Relaxed structures: Al2TeSe4

One point defect at a time was put into Al2TeSe4: Al vacancy; Te-on-Se antisite; Se-on-Te antisite. The perfect cell has 28 atoms. Its lattice was held, and the atoms relaxed.

Al2TeSe4 (I4/m), relaxed in r2SCAN-L (VASP):
{"group": "I4/m", "cell": {"a": 7.665, "c": 6.36}, "sites": [["Al", "4d", 0, 0.5, 0.25], ["Se", "8h", 0.1669, 0.3323, 0], ["Te", "2a", 0, 0, 0]]}

Al2TeSe4 (I4/m), relaxed in optB88-vdW (SIESTA):
{"group": "I4/m", "cell": {"a": 7.541, "c": 6.487}, "sites": [["Al", "4d", 0, 0.5, 0.25], ["Se", "8h", 0.1614, 0.6839, 0.5], ["Te", "2a", 0, 0, 0]]}

A neutral Al vacancy in Al2TeSe4 (I4/m), 28-atom cell, spin-polarized, relaxed in r2SCAN (VASP):
{"group": "I-4", "cell": {"a": 10.873, "c": 12.73}, "sites": [["Al", "2a", 0, 0, 0], ["Al", "2b", 0, 0, 0.5], ["Al", "2d", 0, 0.5, 0.75], ["Al", "4e", 0, 0, 0.2452], ["Al", "4f", 0, 0.5, 0.5018], ["Se", "8g", 0.0009, 0.1694, 0.1226], ["Se", "8g", 0.0024, 0.6665, 0.8746], ["Se", "8g", 0.0043, 0.6716, 0.3801], ["Se", "8g", 0.0061, 0.1652, 0.6269], ["Te", "8g", 0.2284, 0.7459, 0.4004]]}

A neutral Al vacancy in Al2TeSe4 (I4/m), 28-atom cell, spin-polarized, relaxed in PBEsol (VASP) (doubtful):
{"group": "I-4", "cell": {"a": 10.519, "c": 12.695}, "sites": [["Al", "2a", 0, 0, 0], ["Al", "2b", 0, 0, 0.5], ["Al", "2d", 0, 0.5, 0.75], ["Al", "4e", 0, 0, 0.245], ["Al", "4f", 0, 0.5, 0.0012], ["Se", "8g", 0.0039, 0.3267, 0.8752], ["Se", "8g", 0.0042, 0.8277, 0.6273], ["Se", "8g", 0.0056, 0.3192, 0.3811], ["Se", "8g", 0.0057, 0.823, 0.1221], ["Te", "8g", 0.2318, 0.7489, 0.4024]]}

A neutral Al vacancy in Al2TeSe4 (I4/m), 28-atom cell, spin-polarized, relaxed in r2SCAN-L (VASP):
{"group": "I-4", "cell": {"a": 10.84, "c": 12.719}, "sites": [["Al", "2a", 0, 0, 0], ["Al", "2b", 0, 0, 0.5], ["Al", "2d", 0, 0.5, 0.75], ["Al", "4e", 0, 0, 0.2453], ["Al", "4f", 0, 0.5, 0.5029], ["Se", "8g", 0, 0.6674, 0.8742], ["Se", "8g", 0.0017, 0.8299, 0.1226], ["Se", "8g", 0.0023, 0.6717, 0.3802], ["Se", "8g", 0.004, 0.1658, 0.6269], ["Te", "8g", 0.2281, 0.7455, 0.3993]]}

A neutral Al vacancy in Al2TeSe4 (I4/m), 28-atom cell, spin-polarized, relaxed in optB88-vdW (SIESTA) (doubtful):
{"group": "I-4", "cell": {"a": 10.664, "c": 12.973}, "sites": [["Al", "2a", 0, 0, 0], ["Al", "2b", 0, 0, 0.5], ["Al", "2d", 0, 0.5, 0.75], ["Al", "4e", 0, 0, 0.2454], ["Al", "4f", 0, 0.5, 0.0007], ["Se", "8g", 0.0094, 0.3209, 0.3811], ["Se", "8g", 0.0095, 0.3276, 0.8746], ["Se", "8g", 0.0096, 0.8289, 0.6275], ["Se", "8g", 0.0117, 0.8244, 0.1227], ["Te", "8g", 0.2333, 0.7485, 0.3952]]}

A neutral Te-on-Se antisite in Al2TeSe4 (I4/m), 28-atom cell, relaxed in r2SCAN (VASP):
28
Lattice="-7.6884 0 -6.3652 -7.6884 0 6.3652 0 7.6884 6.3652" pbc="T T T"
Al -7.71 3.873 -1.577
Se -5.151 1.257 0
Te -12.829 1.463 0
Se -8.963 2.554 0
Se -6.432 5.169 0
Al -7.71 3.873 1.577
Se -2.544 1.275 3.113
Se -14.097 2.601 3.207
Se -6.409 2.601 3.158
Te -11.537 3.826 3.201
Te -3.849 3.826 3.164
Se -9.008 5.118 3.184
Se -1.319 5.118 3.182
Se -12.788 6.361 3.184
Se -5.1 6.361 3.182
Se -10.232 1.275 3.253
Al -11.447 7.649 4.712
Al -7.707 3.852 4.768
Al -3.849 7.646 4.8
Te -7.686 0.033 6.365
Se -8.971 2.56 6.365
Se -6.439 5.152 6.365
Se -2.606 6.344 6.365
Se -10.218 6.398 6.365
Te -7.67 7.681 6.365
Al -3.849 7.646 7.93
Al -7.707 3.852 7.963
Al -11.447 7.649 8.018

A neutral Te-on-Se antisite in Al2TeSe4 (I4/m), 28-atom cell, relaxed in PBEsol (VASP):
28
Lattice="-7.4381 0 -6.3477 -7.4381 0 6.3477 0 7.4381 6.3477" pbc="T T T"
Se -9.781 1.224 -3.237
Se -6.217 2.389 -3.149
Al -7.454 3.749 -1.573
Se -4.966 1.339 0
Te -12.381 1.539 0
Se -8.792 2.49 0
Se -6.098 4.987 0
Al -7.454 3.749 1.573
Se -6.217 2.389 3.149
Se -9.781 1.224 3.237
Te -11.162 3.695 3.187
Te -3.724 3.695 3.16
Se -8.698 5.071 3.176
Se -5.056 6.174 3.177
Al -11.077 7.392 4.704
Al -7.458 3.721 4.755
Al -3.723 7.405 4.784
Te -7.444 0.029 6.348
Se -8.803 2.487 6.348
Se -6.117 4.973 6.348
Se -2.525 6.031 6.348
Se -9.9 6.061 6.348
Te -7.428 7.434 6.348
Al -7.458 3.721 7.94
Al -3.723 7.405 7.911
Al -11.077 7.392 7.992
Se -8.698 5.071 9.52
Se -5.056 6.174 9.518

A neutral Te-on-Se antisite in Al2TeSe4 (I4/m), 28-atom cell, relaxed in r2SCAN-L (VASP):
28
Lattice="-7.6649 0 -6.3597 -7.6649 0 6.3597 0 7.6649 6.3597" pbc="T T T"
Se -6.405 2.572 -3.156
Al -7.683 3.869 -1.577
Se -5.118 1.271 0
Te -12.779 1.469 0
Se -8.951 2.564 0
Se -6.384 5.148 0
Al -7.683 3.869 1.577
Se -2.514 1.256 3.117
Se -10.179 1.256 3.243
Se -6.405 2.572 3.156
Te -11.509 3.811 3.194
Te -3.844 3.811 3.166
Se -8.975 5.129 3.176
Se -1.31 5.129 3.184
Se -12.77 6.35 3.174
Se -5.105 6.35 3.186
Al -11.415 7.616 4.71
Al -7.694 3.847 4.757
Al -3.825 7.622 4.797
Te -7.656 0.037 6.36
Se -8.967 2.565 6.36
Se -6.408 5.128 6.36
Se -2.604 6.297 6.36
Se -10.197 6.351 6.36
Te -7.64 7.661 6.36
Al -3.825 7.622 7.922
Al -7.694 3.847 7.962
Al -11.415 7.616 8.009

A neutral Te-on-Se antisite in Al2TeSe4 (I4/m), 28-atom cell, relaxed in HSE06 (VASP):
28
Lattice="-7.6761 0 -6.3652 -7.6761 0 6.3652 0 7.6761 6.3652" pbc="T T T"
Al -7.698 3.869 -1.578
Se -5.158 1.234 0
Te -12.825 1.451 0
Se -8.929 2.536 0
Se -6.437 5.177 0
Al -7.698 3.869 1.578
Se -2.559 1.285 3.111
Se -14.06 2.614 3.205
Se -6.384 2.614 3.16
Te -11.521 3.823 3.2
Te -3.845 3.823 3.165
Se -9.008 5.094 3.186
Se -1.332 5.094 3.179
Se -12.752 6.335 3.186
Se -5.076 6.335 3.179
Se -10.235 1.285 3.254
Al -11.429 7.639 4.713
Al -7.695 3.846 4.768
Al -3.842 7.628 4.8
Te -7.669 0.038 6.365
Se -8.941 2.542 6.365
Se -6.442 5.157 6.365
Se -2.588 6.344 6.365
Se -10.19 6.405 6.365
Te -7.652 7.668 6.365
Al -3.842 7.628 7.93
Al -7.695 3.846 7.962
Al -11.429 7.639 8.017

A neutral Te-on-Se antisite in Al2TeSe4 (I4/m), 28-atom cell, relaxed in optB88-vdW (SIESTA):
28
Lattice="-7.5405 0 -6.4866 -7.5405 0 6.4866 0 7.5405 6.4866" pbc="T T T"
Se -9.895 1.199 -3.303
Se -6.344 2.401 -3.222
Al -7.552 3.806 -1.61
Te -7.527 0.008 0
Se -4.993 1.384 0
Te -12.508 1.561 0
Se -8.926 2.57 0
Se -6.149 5.009 0
Al -7.552 3.806 1.611
Se -6.344 2.401 3.222
Te -3.781 3.742 3.231
Se -8.779 5.169 3.24
Se -5.151 6.302 3.248
Se -9.895 1.199 3.303
Te -11.321 3.742 3.256
Al -11.23 7.483 4.809
Al -7.569 3.782 4.858
Al -3.774 7.506 4.889
Te -7.53 0.026 6.487
Se -8.939 2.554 6.487
Se -6.19 5.012 6.487
Se -10.073 6.117 6.487
Se -2.608 6.091 6.487
Al -7.569 3.782 8.115
Al -3.774 7.506 8.084
Al -11.23 7.483 8.165
Se -8.779 5.169 9.733
Se -5.151 6.302 9.725

A neutral Se-on-Te antisite in Al2TeSe4 (I4/m), 28-atom cell, relaxed in r2SCAN (VASP):
{"group": "I4/m", "cell": {"a": 10.873, "c": 12.73}, "sites": [["Al", "16i", 0.2464, 0.2476, 0.1248], ["Se", "2a", 0, 0, 0], ["Se", "8h", 0.0802, 0.7654, 0], ["Se", "8h", 0.0858, 0.7528, 0.5], ["Se", "16i", 0.0837, 0.2532, 0.2529], ["Te", "2b", 0, 0, 0.5], ["Te", "4d", 0, 0.5, 0.25]]}

A neutral Se-on-Te antisite in Al2TeSe4 (I4/m), 28-atom cell, relaxed in PBEsol (VASP):
{"group": "I4/m", "cell": {"a": 10.519, "c": 12.695}, "sites": [["Al", "16i", 0.2464, 0.2479, 0.1248], ["Se", "2a", 0, 0, 0], ["Se", "8h", 0.073, 0.757, 0], ["Se", "8h", 0.078, 0.7433, 0.5], ["Se", "16i", 0.0765, 0.2438, 0.253], ["Te", "2b", 0, 0, 0.5], ["Te", "4d", 0, 0.5, 0.25]]}

A neutral Se-on-Te antisite in Al2TeSe4 (I4/m), 28-atom cell, relaxed in r2SCAN-L (VASP):
{"group": "I4/m", "cell": {"a": 10.84, "c": 12.719}, "sites": [["Al", "16i", 0.2464, 0.2473, 0.1249], ["Se", "2a", 0, 0, 0], ["Se", "8h", 0.0792, 0.7627, 0], ["Se", "8h", 0.0853, 0.7507, 0.5], ["Se", "16i", 0.0829, 0.2511, 0.2529], ["Te", "2b", 0, 0, 0.5], ["Te", "4d", 0, 0.5, 0.25]]}

A neutral Se-on-Te antisite in Al2TeSe4 (I4/m), 28-atom cell, relaxed in HSE06 (VASP):
{"group": "I4/m", "cell": {"a": 10.856, "c": 12.73}, "sites": [["Al", "16i", 0.2462, 0.2475, 0.1249], ["Se", "2a", 0, 0, 0], ["Se", "8h", 0.0804, 0.768, 0], ["Se", "8h", 0.0862, 0.755, 0.5], ["Se", "16i", 0.0839, 0.2554, 0.253], ["Te", "2b", 0, 0, 0.5], ["Te", "4d", 0, 0.5, 0.25]]}

A neutral Se-on-Te antisite in Al2TeSe4 (I4/m), 28-atom cell, relaxed in optB88-vdW (SIESTA):
{"group": "I4/m", "cell": {"a": 10.664, "c": 12.973}, "sites": [["Al", "16i", 0.2465, 0.2482, 0.1248], ["Se", "2a", 0, 0, 0], ["Se", "8h", 0.0744, 0.7515, 0], ["Se", "8h", 0.0786, 0.7386, 0.5], ["Se", "16i", 0.0776, 0.2396, 0.2528], ["Te", "2b", 0, 0, 0.5], ["Te", "4d", 0, 0.5, 0.25]]}
